Relaxed surfaces of RuAl6 (Cmcm)

Miller indices refer to the conventional cell with roughly a = 7.5 Å, b = 6.5 Å, c = 8.9 Å. A slab's termination, or an adsorbate's site, needn't be the most stable one. Unless it was free, the lattice is the bulk crystal's, which may come from another functional.

A (111) slab (24 Al and 4 Ru atoms), relaxed in RPBE:
28
Lattice="5.0155 0 0 0.6552 10.3478 0 0 0 21.9896" pbc="T T F"
Al 4.222 7.577 7.341
Al 2.752 10.152 7.385
Al 2.673 3.127 7.611
Al 0.473 5.053 7.744
Al 0.341 1.942 7.902
Ru 5.232 9.829 8.017
Al 1.613 7.817 8.584
Al 2.957 5.632 8.726
Al 3.442 1.126 9.626
Ru 4.211 3.682 9.651
Al 4.139 8.584 10.035
Al 1.616 10.191 9.999
Al 1.664 3.233 10.281
Al 0.506 5.919 10.393
Al 3.199 5.219 11.597
Al 2.041 7.905 11.709
Al 2.089 0.947 11.99
Al 4.581 2.553 11.955
Ru 4.51 7.456 12.339
Al 5.279 10.011 12.364
Al 0.748 5.506 13.264
Al 2.093 3.321 13.405
Ru 3.488 1.309 13.972
Al 3.364 9.196 14.088
Al 3.232 6.085 14.246
Al 1.032 8.011 14.378
Al 0.953 0.986 14.605
Al 4.499 3.56 14.649

A (111) slab with Cl added as an adsorbate (48 Al, 1 Cl and 8 Ru atoms), relaxed in RPBE with the first 28 atoms held:
57
Lattice="10.0309 0 0 0.6552 10.3478 0 0 0 21.9896" pbc="T T F"
Al 4.222 7.577 6.091
Al 9.237 7.577 6.091
Al 2.752 10.152 6.135
Al 7.768 10.152 6.135
Al 2.673 3.127 6.361
Al 7.689 3.127 6.361
Al 0.473 5.053 6.494
Al 5.489 5.053 6.494
Al 0.341 1.942 6.652
Al 5.356 1.942 6.652
Ru 5.232 9.829 6.767
Ru 10.248 9.829 6.767
Al 1.613 7.817 7.334
Al 6.628 7.817 7.334
Al 2.957 5.632 7.476
Al 7.972 5.632 7.476
Al 3.442 1.126 8.376
Al 8.457 1.126 8.376
Ru 4.211 3.682 8.401
Ru 9.226 3.682 8.401
Al 1.616 10.191 8.749
Al 6.631 10.191 8.749
Al 4.139 8.584 8.785
Al 9.155 8.584 8.785
Al 1.664 3.233 9.031
Al 6.679 3.233 9.031
Al 0.506 5.919 9.143
Al 5.521 5.919 9.143
Al 3.204 5.218 10.33
Al 8.22 5.222 10.352
Al 2.053 7.902 10.464
Al 7.06 7.895 10.457
Al 2.097 0.92 10.745
Al 4.579 2.532 10.7
Al 9.587 2.553 10.706
Al 7.094 0.945 10.752
Ru 4.52 7.46 11.126
Ru 9.535 7.455 11.067
Al 10.276 10.014 11.11
Al 5.286 9.974 11.193
Al 0.738 5.513 12.032
Al 5.757 5.494 12.006
Al 2.086 3.324 12.135
Al 7.109 3.327 12.167
Ru 3.48 1.324 12.72
Ru 8.499 1.315 12.73
Al 8.346 9.182 12.841
Al 3.22 6.074 12.962
Al 8.259 6.146 13.003
Al 3.402 9.17 12.97
Al 1.008 8.032 13.122
Al 6.06 7.922 13.229
Al 0.961 0.97 13.342
Al 5.965 1.032 13.366
Al 4.489 3.566 13.403
Al 9.519 3.564 13.402
Cl 4.733 8.221 15.077

A (111) slab with Cl added as an adsorbate (48 Al, 1 Cl and 8 Ru atoms), relaxed in RPBE with the first 28 atoms held:
57
Lattice="10.0309 0 0 0.6552 10.3478 0 0 0 21.9896" pbc="T T F"
Al 4.222 7.577 6.091
Al 9.237 7.577 6.091
Al 2.752 10.152 6.135
Al 7.768 10.152 6.135
Al 2.673 3.127 6.361
Al 7.689 3.127 6.361
Al 0.473 5.053 6.494
Al 5.489 5.053 6.494
Al 0.341 1.942 6.652
Al 5.356 1.942 6.652
Ru 5.232 9.829 6.767
Ru 10.248 9.829 6.767
Al 1.613 7.817 7.334
Al 6.628 7.817 7.334
Al 2.957 5.632 7.476
Al 7.972 5.632 7.476
Al 3.442 1.126 8.376
Al 8.457 1.126 8.376
Ru 4.211 3.682 8.401
Ru 9.226 3.682 8.401
Al 1.616 10.191 8.749
Al 6.631 10.191 8.749
Al 4.139 8.584 8.785
Al 9.155 8.584 8.785
Al 1.664 3.233 9.031
Al 6.679 3.233 9.031
Al 0.506 5.919 9.143
Al 5.521 5.919 9.143
Al 3.196 5.214 10.345
Al 8.198 5.23 10.33
Al 2.035 7.89 10.45
Al 7.053 7.9 10.454
Al 2.095 0.956 10.742
Al 7.09 1.049 10.746
Al 4.597 2.568 10.718
Al 9.588 2.615 10.756
Ru 4.502 7.445 11.086
Ru 9.519 7.445 11.096
Al 5.305 10.005 11.132
Al 10.279 10.027 11.088
Al 5.74 5.471 11.971
Al 0.666 5.454 12.095
Al 2.107 3.326 12.174
Al 7.235 3.421 12.372
Ru 3.503 1.306 12.72
Ru 8.528 1.329 12.72
Al 3.385 9.186 12.838
Al 8.355 9.225 12.796
Al 3.213 6.061 12.989
Al 8.206 6.078 12.982
Al 1.043 8.009 13.095
Al 6.054 7.977 13.123
Al 0.964 0.935 13.342
Al 5.989 1.031 13.363
Al 4.512 3.556 13.422
Al 9.567 3.517 13.768
Cl 10.141 3.815 15.845

A (111) slab with OH added as an adsorbate (48 Al, 1 H, 1 O and 8 Ru atoms), relaxed in RPBE with the first 28 atoms held:
58
Lattice="10.0309 0 0 0.6552 10.3478 0 0 0 21.9896" pbc="T T F"
Al 4.222 7.577 6.091
Al 9.237 7.577 6.091
Al 2.752 10.152 6.135
Al 7.768 10.152 6.135
Al 2.673 3.127 6.361
Al 7.689 3.127 6.361
Al 0.473 5.053 6.494
Al 5.489 5.053 6.494
Al 0.341 1.942 6.652
Al 5.356 1.942 6.652
Ru 5.232 9.829 6.767
Ru 10.248 9.829 6.767
Al 1.613 7.817 7.334
Al 6.628 7.817 7.334
Al 2.957 5.632 7.476
Al 7.972 5.632 7.476
Al 3.442 1.126 8.376
Al 8.457 1.126 8.376
Ru 4.211 3.682 8.401
Ru 9.226 3.682 8.401
Al 1.616 10.191 8.749
Al 6.631 10.191 8.749
Al 4.139 8.584 8.785
Al 9.155 8.584 8.785
Al 1.664 3.233 9.031
Al 6.679 3.233 9.031
Al 0.506 5.919 9.143
Al 5.521 5.919 9.143
Al 8.214 5.219 10.319
Al 3.202 5.23 10.35
Al 2.042 7.906 10.463
Al 7.07 7.902 10.457
Al 7.106 0.92 10.75
Al 2.074 0.951 10.749
Al 9.593 2.536 10.699
Al 4.568 2.566 10.708
Ru 4.518 7.463 11.081
Ru 9.533 7.455 11.112
Al 5.249 10.023 11.099
Al 10.273 9.983 11.169
Al 0.736 5.502 12.014
Al 5.738 5.514 12.042
Al 7.094 3.324 12.135
Al 2.098 3.34 12.164
Ru 3.484 1.321 12.727
Ru 8.495 1.33 12.723
Al 3.334 9.19 12.847
Al 8.223 6.053 12.934
Al 3.234 6.152 13.011
Al 6.066 8.054 13.104
Al 8.511 9.153 13.086
Al 1.035 7.95 13.208
Al 5.987 0.933 13.337
Al 0.951 1.049 13.348
Al 4.506 3.556 13.411
Al 9.5 3.569 13.4
O 9.717 8.401 14.457
H 9.928 8.979 15.211
